Relaxed structures: Fd-3m TiW(110) [bcc (110)] on F-43m BP(110)

1 cell of TiW(110) on 2 of BP(110), with [1-10] along [001]; the film is strained by +1.0% and +1.0% in the plane and −1.1% along its normal. The learned potential PET-MAD placed the film on the substrate, for up to three pairs of terminations. DFT then relaxed up to 6 Å on each side of the interface, with the rest of the substrate held and the rest of the film rigid, and the same atoms of each slab alone.

The strained slab of Fd-3m TiW(110) [bcc (110)] alone (12 Ti and 12 W atoms), relaxed in r2SCAN+rVV10:
24
Lattice="0 4.527 0 -6.4021 0 0 0 0 25.6" pbc="T T F"
Ti -4.733 1.132 7.266
Ti -0.052 3.395 7.267
W -1.639 1.132 7.457
W -3.145 3.395 7.457
W -6.393 1.133 9.474
Ti -3.189 1.132 9.524
W -4.794 3.396 9.474
Ti -1.595 3.396 9.525
Ti -4.806 1.133 11.696
W -1.575 1.133 11.723
Ti -6.38 3.396 11.696
W -3.21 3.396 11.723
W -6.394 1.133 13.905
Ti -3.193 1.133 13.906
W -4.793 3.396 13.906
Ti -1.592 3.396 13.905
Ti -4.795 1.133 16.108
W -1.599 1.132 16.149
Ti -6.393 3.395 16.108
W -3.187 3.396 16.149
W -6.387 1.13 18.191
W -4.806 3.389 18.188
Ti -3.216 1.128 18.36
Ti -1.569 3.393 18.363
